Relaxed crystal structures

Sr3Ir2O7 (C2/c), relaxed in r2SCAN:
{"group": "C2/c", "cell": {"a": 20.962, "b": 5.521, "c": 5.492, "beta": 90.42}, "sites": [["Sr", "4e", 0, 0.2424, 0.25], ["Sr", "8f", 0.1872, 0.2502, 0.2446], ["Ir", "8f", 0.0973, 0.2521, 0.7519], ["O", "4e", 0, 0.7736, 0.25], ["O", "8f", 0.0937, 0.443, 0.0604], ["O", "8f", 0.0994, 0.0568, 0.4434], ["O", "8f", 0.194, 0.2589, 0.7528]]}

LaNb2O6 (Pmma), relaxed in r2SCANh:
{"group": "Pmma", "cell": {"a": 5.551, "b": 7.974, "c": 5.589}, "sites": [["La", "2e", 0.25, 0, 0.7459], ["Nb", "4k", 0.25, 0.2642, 0.2515], ["O", "2e", 0.25, 0, 0.3014], ["O", "2f", 0.25, 0.5, 0.2039], ["O", "4g", 0, 0.2002, 0], ["O", "4h", 0, 0.2503, 0.5]]}

BaIr2O6 (P21/m), relaxed in r2SCAN:
{"group": "P2_1/m", "cell": {"a": 6.135, "b": 7.301, "c": 6.044, "beta": 105.93}, "sites": [["Ba", "2e", 0.1561, 0.25, 0.5019], ["Ir", "2a", 0, 0, 0], ["Ir", "2b", 0.5, 0, 0], ["O", "2e", 0.9758, 0.25, 0.8965], ["O", "2e", 0.4755, 0.25, 0.9035], ["O", "4f", 0.3057, 0.0475, 0.2026], ["O", "4f", 0.8076, 0.0452, 0.2118]]}

Sr2Ir3O9 (Cmcm), relaxed in SCAN:
{"group": "Cmcm", "cell": {"a": 9.223, "b": 10.611, "c": 7.332}, "sites": [["Sr", "8g", 0.3121, 0.2512, 0.25], ["Ir", "4a", 0, 0, 0], ["Ir", "8e", 0.3358, 0, 0], ["O", "4c", 0, 0.9347, 0.25], ["O", "8g", 0.3355, 0.9437, 0.25], ["O", "8f", 0, 0.6155, 0.0536], ["O", "16h", 0.1674, 0.1148, 0.0426]]}

Ba3Ir7O18 (R-3m), relaxed in r2SCAN:
{"group": "R-3m", "cell": {"a": 9.323, "c": 17.151}, "sites": [["Ba", "6c", 0, 0, 0.1847], ["Ba", "3b", 0, 0, 0.5], ["Ir", "3a", 0, 0, 0], ["Ir", "18f", 0.3363, 0, 0], ["O", "18h", 0.1105, 0.8895, 0.0574], ["O", "18h", 0.4643, 0.5357, 0.0637], ["O", "18h", 0.7938, 0.2062, 0.0562]]}

BaIr2O6 (P63/mcm), relaxed in r2SCAN:
{"group": "P6_3/mcm", "cell": {"a": 5.311, "c": 11.117}, "sites": [["Ba", "2a", 0, 0, 0.25], ["Ir", "4d", "1/3", "2/3", 0], ["O", "12k", 0.3944, 0, 0.0967]]}

CaLaO2 (R-3m), relaxed in r2SCANh:
{"group": "R-3m", "cell": {"a": 3.456, "c": 17.806}, "sites": [["La", "3a", 0, 0, 0], ["Ca", "3b", 0, 0, 0.5], ["O", "6c", 0, 0, 0.2423]]}

Ba2Ir3O9 (P-62c), relaxed in r2SCAN:
{"group": "P-62c", "cell": {"a": 9.276, "c": 11.699}, "sites": [["Ba", "2c", "1/3", "2/3", 0.25], ["Ba", "6h", 0.7436, 0.0521, 0.25], ["Ir", "2a", 0, 0, 0], ["Ir", "4f", "1/3", "2/3", 0.9934], ["Ir", "6g", 0.3373, 0, 0], ["O", "12i", 0.7993, 0.8648, 0.0945], ["O", "12i", 0.8025, 0.2677, 0.0955], ["O", "12i", 0.4246, 0.8776, 0.087]]}

Ba4Ir9O27 (P-3m1), relaxed in r2SCAN:
{"group": "P-3m1", "cell": {"a": 9.19, "c": 16.734}, "sites": [["Ba", "2d", "1/3", "2/3", -0.0006], ["Ba", "2c", 0, 0, 0.3327], ["Ba", "2d", "1/3", "2/3", 0.333], ["Ba", "2d", "1/3", "2/3", 0.6664], ["Ir", "12j", 0.3329, 0.0001, 0.1672], ["Ir", "6h", 0.3333, 0, 0.5], ["O", "6i", 0.1316, 0.8684, 0.2322], ["O", "6i", 0.4643, 0.5357, 0.2314], ["O", "6i", 0.7973, 0.2027, 0.2315], ["O", "6i", 0.1316, 0.8684, 0.5643], ["O", "6i", 0.465, 0.535, 0.5643], ["O", "6i", 0.7982, 0.2018, 0.5642], ["O", "6i", 0.1328, 0.8672, 0.8937], ["O", "6i", 0.4645, 0.5355, 0.897], ["O", "6i", 0.7952, 0.2048, 0.8945]]}
